Relaxed structures: P42/mnm RuO2(110) on P6/mmm NbB2(10-11)

2 cells of RuO2(110) on 3 of NbB2(10-11), with [1-10] along [1-10-1]; the film is strained by +4.9% and −3.8% in the plane and −0.2% along its normal. The learned potential PET-MAD placed the film on the substrate, for up to three pairs of terminations. DFT then relaxed up to 6 Å on each side of the interface, with the rest of the substrate held and the rest of the film rigid, and the same atoms of each slab alone.

The interface (36 B, 18 Nb, 32 O and 16 Ru atoms), relaxed in r2SCAN+rVV10:
102
Lattice="-4.6474 -4.2684 0 4.6474 -4.2684 0 0 0 38.4" pbc="T T F"
B 0.002 -6.623 7.182
B -1.547 -2.355 7.182
B 1.551 -2.355 7.182
B -1.548 -5.993 7.589
B 1.55 -5.993 7.589
Nb -3.096 -4.146 7.572
Nb 0.002 -4.146 7.572
Nb 3.1 -4.146 7.572
B 0.001 -1.725 7.589
B -1.548 -4.895 9.211
B 1.55 -4.895 9.211
B 0.001 -0.627 9.211
Nb 0.001 -6.731 9.575
Nb -1.548 -2.463 9.575
Nb 1.55 -2.463 9.575
B -3.098 -4.322 9.904
B 0 -4.322 9.904
B 3.098 -4.322 9.904
B -3.098 -3.189 11.301
B 0 -3.189 11.301
B 3.098 -3.189 11.301
Nb -1.548 -5.044 11.65
Nb 1.55 -5.044 11.65
Nb 0.001 -0.776 11.65
B 0 -6.913 11.999
B -1.549 -2.645 11.999
B 1.549 -2.645 11.999
B 0 -5.789 13.391
B -1.549 -1.52 13.391
B 1.549 -1.52 13.391
Nb -3.104 -3.363 13.72
Nb 0.002 -3.374 13.724
Nb 3.101 -3.348 13.734
B -1.557 -5.22 14.071
B 1.555 -5.218 14.098
B 0.003 -0.951 14.089
B -0.014 -8.356 15.508
B -1.554 -4.075 15.45
B 1.566 -4.075 15.492
Nb 0.002 -5.919 15.774
Nb 1.538 -1.667 15.847
Nb -1.543 -1.647 15.807
B -3.129 -3.535 16.157
B 0.004 -3.52 16.163
B 3.127 -3.506 16.242
B 1.52 -6.66 17.476
B 0.017 -2.383 17.588
Nb -1.599 -4.242 17.749
Nb 1.565 -4.226 17.829
B -1.576 -6.643 17.88
Nb -0.011 -8.472 18.031
B 0.05 -6.09 18.262
B -1.555 -1.988 18.341
B 1.485 -1.786 18.287
O 0.508 -5.328 19.406
O -1.667 -2.969 19.461
O 0.271 -7.768 20.155
Ru 2.854 -3.262 20.55
O -2.05 -5.563 20.627
Ru 0.606 -1.172 20.556
O 3.146 -5.16 20.748
Ru 1.692 -6.414 20.78
Ru -0.633 -4.268 20.776
O 0.861 -3.081 20.753
O 0.456 -5.437 21.92
O -1.81 -3.232 21.936
O 2.904 -3.201 22.539
O 0.555 -1.053 22.54
O 0.845 -7.28 23.826
O 2.551 -5.537 23.801
Ru 0.53 -5.342 23.837
O -1.48 -5.14 23.833
Ru 4.028 -4.278 23.757
O 0.239 -3.407 23.801
Ru -1.787 -3.205 23.838
Ru 1.712 -2.135 23.764
O 2.869 -3.21 25.02
O 0.545 -1.076 25.02
O 0.543 -5.346 25.73
O -1.781 -3.211 25.73
Ru 1.706 -6.412 26.939
Ru -0.617 -4.278 26.939
O 0.233 -7.686 26.951
O -2.09 -5.552 26.951
O 3.181 -5.14 26.952
Ru 2.869 -3.212 26.967
O 0.857 -3.006 26.952
Ru 0.545 -1.078 26.967
O 0.545 -5.344 28.145
O -1.779 -3.209 28.145
O 2.867 -3.213 28.901
O 0.543 -1.079 28.901
Ru 0.544 -5.347 30.01
Ru -1.78 -3.212 30.01
O 0.872 -7.259 30.159
O 2.54 -5.567 30.161
O -1.451 -5.125 30.159
Ru 4.028 -4.277 30.192
O 0.216 -3.432 30.161
Ru 1.704 -2.143 30.192
O 2.864 -3.209 31.267
O 0.54 -1.075 31.267

The strained slab of P42/mnm RuO2(110) alone (32 O and 16 Ru atoms), relaxed in r2SCAN+rVV10:
48
Lattice="-4.6474 -4.2684 0 4.6474 -4.2684 0 0 0 25.6" pbc="T T F"
O 0.547 -5.329 6.923
O -1.777 -3.195 6.923
O 0.227 -7.683 8.049
Ru 1.71 -6.394 7.984
O -2.097 -5.548 8.049
O 3.194 -5.108 8.046
Ru -0.614 -4.26 7.984
O 0.87 -2.974 8.046
Ru 2.872 -3.194 8.186
Ru 0.549 -1.06 8.186
O 0.548 -5.328 9.282
O -1.776 -3.193 9.282
O 2.871 -3.195 10.041
O 0.547 -1.061 10.041
O 0.856 -7.258 11.217
O 2.561 -5.533 11.219
Ru 0.547 -5.329 11.205
O -1.467 -5.124 11.218
Ru 4.033 -4.262 11.242
O 0.238 -3.399 11.219
Ru -1.777 -3.194 11.205
Ru 1.709 -2.128 11.242
O 2.872 -3.194 12.446
O 0.548 -1.06 12.446
O 0.546 -5.33 13.156
O -1.778 -3.195 13.156
O 0.236 -7.67 14.377
Ru 1.71 -6.396 14.364
O -2.087 -5.535 14.377
O 3.184 -5.124 14.378
Ru -0.614 -4.262 14.364
Ru 2.872 -3.196 14.393
O 0.86 -2.99 14.378
Ru 0.548 -1.061 14.393
O 0.548 -5.327 15.571
O -1.776 -3.193 15.571
O 2.87 -3.197 16.327
O 0.546 -1.063 16.327
Ru 0.547 -5.33 17.436
Ru -1.776 -3.196 17.436
O 0.876 -7.243 17.585
O 2.543 -5.55 17.587
O -1.448 -5.109 17.585
Ru 4.031 -4.261 17.618
O 0.219 -3.416 17.587
Ru 1.707 -2.126 17.618
O 2.867 -3.193 18.693
O 0.543 -1.059 18.693
